Relaxed structures: Fm-3m BaS(100) on Fd-3m C(100)

4 cells of BaS(100) on 13 of C(100), with [01-1] along [015]; the film is strained by +0.4% and +0.4% in the plane and +0.1% along its normal. The learned potential PET-MAD placed the film on the substrate, for up to three pairs of terminations. DFT then relaxed up to 6 Å on each side of the interface, with the rest of the substrate held and the rest of the film rigid, and the same atoms of each slab alone.

The interface (24 Ba, 208 C, 26 H and 24 S atoms), relaxed in r2SCAN+rVV10:
282
Lattice="-7.5494 -5.0329 0 5.0329 -7.5494 0 0 0 46.08" pbc="T T F"
H -2.762 -11.323 6.504
H -2.762 -8.806 6.504
H -0.246 -8.806 6.504
H 2.271 -8.806 6.504
H -5.279 -6.29 6.504
H -2.762 -6.29 6.504
H -0.246 -6.29 6.504
H 2.271 -6.29 6.504
H -5.279 -3.773 6.504
H -2.762 -3.773 6.504
H -0.246 -3.773 6.504
H 2.271 -3.773 6.504
H -0.246 -1.257 6.504
H -1.362 -11.327 7.269
H -3.878 -8.81 7.269
H -1.362 -8.81 7.269
H 1.155 -8.81 7.269
H -6.395 -6.294 7.269
H -3.878 -6.294 7.269
H -1.362 -6.294 7.269
H 1.155 -6.294 7.269
H 3.671 -6.294 7.269
H -3.878 -3.777 7.269
H -1.362 -3.777 7.269
H 1.155 -3.777 7.269
H -1.362 -1.261 7.269
C -2.368 -11.323 7.521
C -4.884 -8.807 7.521
C -2.368 -8.807 7.521
C 0.149 -8.807 7.521
C 2.665 -8.807 7.521
C -4.884 -6.29 7.521
C -2.368 -6.29 7.521
C 0.149 -6.29 7.521
C 2.665 -6.29 7.521
C -4.884 -3.774 7.521
C -2.368 -3.774 7.521
C 0.148 -3.774 7.521
C 0.149 -1.257 7.521
C -2.522 -10.065 8.356
C -0.005 -10.065 8.356
C -5.038 -7.549 8.356
C -2.522 -7.549 8.356
C -0.005 -7.549 8.356
C 2.511 -7.549 8.356
C 5.028 -7.549 8.356
C -5.038 -5.032 8.356
C -2.522 -5.032 8.356
C -0.005 -5.032 8.356
C 2.511 -5.032 8.356
C -2.522 -2.516 8.356
C -0.005 -2.516 8.356
C -3.776 -10.065 9.255
C -1.26 -10.065 9.255
C 1.257 -10.065 9.255
C -3.776 -7.549 9.255
C -1.26 -7.549 9.255
C 1.257 -7.549 9.255
C 3.773 -7.549 9.255
C -6.293 -5.032 9.255
C -3.776 -5.032 9.255
C -1.26 -5.032 9.255
C 1.257 -5.032 9.255
C -1.26 -2.516 9.255
C 1.257 -2.516 9.255
C -1.258 -11.324 10.138
C -3.774 -8.808 10.138
C -1.258 -8.808 10.138
C 1.259 -8.808 10.138
C -6.291 -6.291 10.138
C -3.774 -6.291 10.138
C -1.258 -6.291 10.138
C 1.259 -6.291 10.138
C 3.775 -6.291 10.138
C -3.774 -3.775 10.138
C -1.258 -3.775 10.138
C 1.259 -3.775 10.138
C -1.258 -1.258 10.138
C -2.516 -11.324 11.026
C -2.516 -8.808 11.026
C 0 -8.808 11.026
C 2.516 -8.808 11.026
C -5.033 -6.292 11.026
C -2.516 -6.292 11.026
C 0 -6.292 11.026
C 2.516 -6.291 11.026
C -5.033 -3.775 11.026
C -2.517 -3.775 11.026
C 0 -3.775 11.026
C 2.516 -3.775 11.026
C 0 -1.259 11.026
C -2.516 -10.066 11.912
C 0 -10.066 11.912
C -5.033 -7.549 11.912
C -2.516 -7.549 11.912
C 0 -7.549 11.912
C 2.517 -7.549 11.912
C -5.033 -5.033 11.912
C -2.516 -5.033 11.912
C 0 -5.033 11.912
C 2.517 -5.033 11.912
C -2.516 -2.517 11.912
C 0 -2.517 11.912
C 0 0 11.912
C -3.775 -10.066 12.802
C -1.258 -10.066 12.802
C -3.775 -7.549 12.802
C -1.258 -7.549 12.802
C 1.258 -7.549 12.802
C 3.775 -7.549 12.802
C -6.291 -5.033 12.802
C -3.775 -5.033 12.802
C -1.258 -5.033 12.802
C 1.258 -5.033 12.802
C -3.775 -2.516 12.802
C -1.258 -2.517 12.802
C 1.258 -2.517 12.802
C -1.258 -11.324 13.691
C -3.775 -8.808 13.691
C -1.258 -8.808 13.691
C 1.258 -8.808 13.691
C -6.291 -6.291 13.691
C -3.775 -6.291 13.691
C -1.258 -6.291 13.691
C 1.258 -6.291 13.691
C 3.775 -6.291 13.691
C -3.775 -3.775 13.691
C -1.258 -3.775 13.691
C 1.258 -3.775 13.691
C -1.258 -1.258 13.691
C -2.516 -11.324 14.581
C -2.517 -8.808 14.581
C 0 -8.808 14.581
C 2.517 -8.808 14.581
C -5.033 -6.291 14.581
C -2.516 -6.291 14.581
C 0 -6.291 14.581
C 2.517 -6.291 14.581
C -5.033 -3.775 14.581
C -2.516 -3.775 14.581
C 0 -3.775 14.581
C 2.517 -3.775 14.581
C 0 -1.258 14.581
C -2.516 -10.066 15.471
C 0 -10.066 15.471
C -5.033 -7.549 15.471
C -2.516 -7.549 15.471
C 0 -7.549 15.471
C 2.517 -7.549 15.471
C -5.033 -5.033 15.471
C -2.516 -5.033 15.471
C 0 -5.033 15.471
C 2.517 -5.033 15.471
C -2.516 -2.517 15.471
C 0 -2.517 15.471
C 0 0 15.471
C -3.775 -10.066 16.36
C -1.258 -10.066 16.36
C -3.775 -7.549 16.36
C -1.258 -7.549 16.36
C 1.258 -7.549 16.36
C 3.775 -7.549 16.36
C -6.291 -5.033 16.36
C -3.775 -5.033 16.36
C -1.258 -5.033 16.36
C 1.258 -5.033 16.36
C -3.775 -2.516 16.36
C -1.258 -2.517 16.36
C 1.258 -2.517 16.36
C -1.263 -11.322 17.247
C -3.77 -8.809 17.247
C -1.264 -8.806 17.248
C 1.26 -8.806 17.248
C -6.297 -6.291 17.242
C -3.766 -6.292 17.243
C 1.258 -6.293 17.248
C 3.781 -6.293 17.248
C -3.774 -3.773 17.245
C 1.257 -3.776 17.245
C -1.259 -6.279 17.264
C -1.256 -3.775 17.262
C -1.256 -1.27 17.263
C -5.03 -8.791 18.114
C -0.004 -8.776 18.118
C -5.032 -6.29 18.097
C 2.523 -6.322 18.118
C -5.036 -3.791 18.114
C -2.516 -11.295 18.162
C -2.517 -8.837 18.16
C 2.514 -8.845 18.158
C -2.517 -6.289 18.161
C 0.004 -6.256 18.159
C 0.005 -3.801 18.16
C -2.52 -3.747 18.157
C 0.002 -1.258 18.158
C -0.009 -10.058 18.921
C 2.526 -5.04 18.921
C -2.513 -12.489 19.042
C 2.519 -7.658 19.041
C -2.517 -7.643 19.039
C -5.026 -7.46 19.012
C -0.001 -7.443 19.042
C -5.036 -5.122 19.013
C -2.534 -4.952 19.024
C 0.019 -2.593 19.026
C -2.516 -10.065 19.143
C 0.018 -5.042 19.125
C -2.531 -2.51 19.125
C 1.159 -10.066 19.945
C -3.791 -5.038 19.946
C 1.359 -5.03 19.947
C 1.279 -2.509 19.945
C -3.862 -10.063 19.964
C -1.169 -10.07 19.964
C -3.78 -7.55 19.957
C 3.786 -7.559 19.975
C -1.269 -7.54 19.975
C 1.26 -7.548 19.976
C -6.282 -5.031 19.958
C -1.316 -4.997 20.03
C -1.198 -2.55 20.032
C 0.691 -8.792 20.644
C -3.244 -6.292 20.625
C 1.828 -6.305 20.644
C -4.314 -3.793 20.637
C 1.804 -3.753 20.636
C 0.731 -1.257 20.627
C -0.708 -11.34 20.662
C -4.32 -8.79 20.658
C -0.709 -8.795 20.657
C -1.837 -6.282 20.664
C 3.228 -6.303 20.659
C -0.676 -1.265 20.664
C -1.257 -3.774 20.882
S -1.252 -3.769 22.631
Ba -1.883 -7.067 23.527
Ba 1.958 -4.442 23.501
Ba -4.463 -3.079 23.491
Ba -0.621 -0.447 23.516
S -5.028 -6.279 23.612
S -2.511 -10.049 23.732
S 1.263 -7.535 23.779
S -1.879 -6.855 26.747
Ba -5.027 -6.273 26.711
S -0.624 -0.658 26.743
Ba -2.509 -10.049 26.793
Ba 1.266 -7.533 26.786
S 1.852 -4.37 26.757
S -4.355 -3.146 26.755
Ba -1.251 -3.756 26.869
S -2.509 -10.047 29.964
S 1.266 -7.53 29.964
Ba -1.88 -6.901 29.964
S -5.026 -6.272 29.964
Ba 1.895 -4.385 29.964
S -1.251 -3.756 29.964
Ba -4.397 -3.127 29.964
Ba -0.622 -0.61 29.964
Ba -2.509 -10.047 33.161
Ba 1.266 -7.53 33.161
S -1.88 -6.901 33.161
Ba -5.026 -6.272 33.161
S 1.895 -4.385 33.161
Ba -1.251 -3.756 33.161
S -4.397 -3.127 33.161
S -0.622 -0.61 33.161
S -2.508 -10.046 36.372
S 1.267 -7.529 36.372
Ba -1.876 -6.901 36.364
S -5.024 -6.271 36.372
Ba 1.899 -4.384 36.364
S -1.249 -3.755 36.372
Ba -4.392 -3.126 36.364
Ba -0.617 -0.61 36.364
Ba -2.505 -10.053 39.495
Ba 1.269 -7.537 39.495
S -1.875 -6.905 39.494
Ba -5.022 -6.278 39.495
S 1.899 -4.389 39.494
Ba -1.247 -3.762 39.495
S -4.392 -3.131 39.494
S -0.617 -0.614 39.494

The strained slab of Fm-3m BaS(100) alone (24 Ba and 24 S atoms), relaxed in r2SCAN+rVV10:
48
Lattice="-7.5494 -5.0329 0 5.0329 -7.5494 0 0 0 30.24" pbc="T T F"
S -2.489 -10.024 7.187
S 1.285 -7.508 7.189
Ba -1.862 -6.883 7.183
S -5.006 -6.249 7.188
Ba 1.914 -4.365 7.183
S -1.232 -3.734 7.186
Ba -4.379 -3.106 7.183
Ba -0.603 -0.59 7.183
Ba -2.494 -10.022 10.318
Ba 1.281 -7.505 10.319
S -1.865 -6.874 10.312
Ba -5.01 -6.247 10.319
S 1.909 -4.358 10.312
Ba -1.235 -3.73 10.316
S -4.381 -3.1 10.312
S -0.607 -0.583 10.312
S -2.495 -10.02 13.526
S 1.28 -7.504 13.526
Ba -1.866 -6.875 13.526
S -5.011 -6.245 13.526
Ba 1.909 -4.358 13.526
S -1.237 -3.729 13.526
Ba -4.382 -3.1 13.526
Ba -0.607 -0.583 13.526
Ba -2.495 -10.02 16.723
Ba 1.28 -7.504 16.723
S -1.866 -6.875 16.723
Ba -5.011 -6.245 16.723
S 1.909 -4.358 16.723
Ba -1.237 -3.729 16.723
S -4.382 -3.1 16.723
S -0.607 -0.583 16.723
S -2.493 -10.019 19.934
S 1.281 -7.503 19.934
Ba -1.861 -6.874 19.926
S -5.01 -6.244 19.934
Ba 1.913 -4.357 19.926
S -1.235 -3.728 19.934
Ba -4.378 -3.099 19.926
Ba -0.603 -0.583 19.926
Ba -2.491 -10.026 23.057
Ba 1.284 -7.51 23.057
S -1.861 -6.878 23.056
Ba -5.007 -6.252 23.057
S 1.914 -4.362 23.056
Ba -1.233 -3.735 23.057
S -4.377 -3.104 23.056
S -0.603 -0.587 23.056
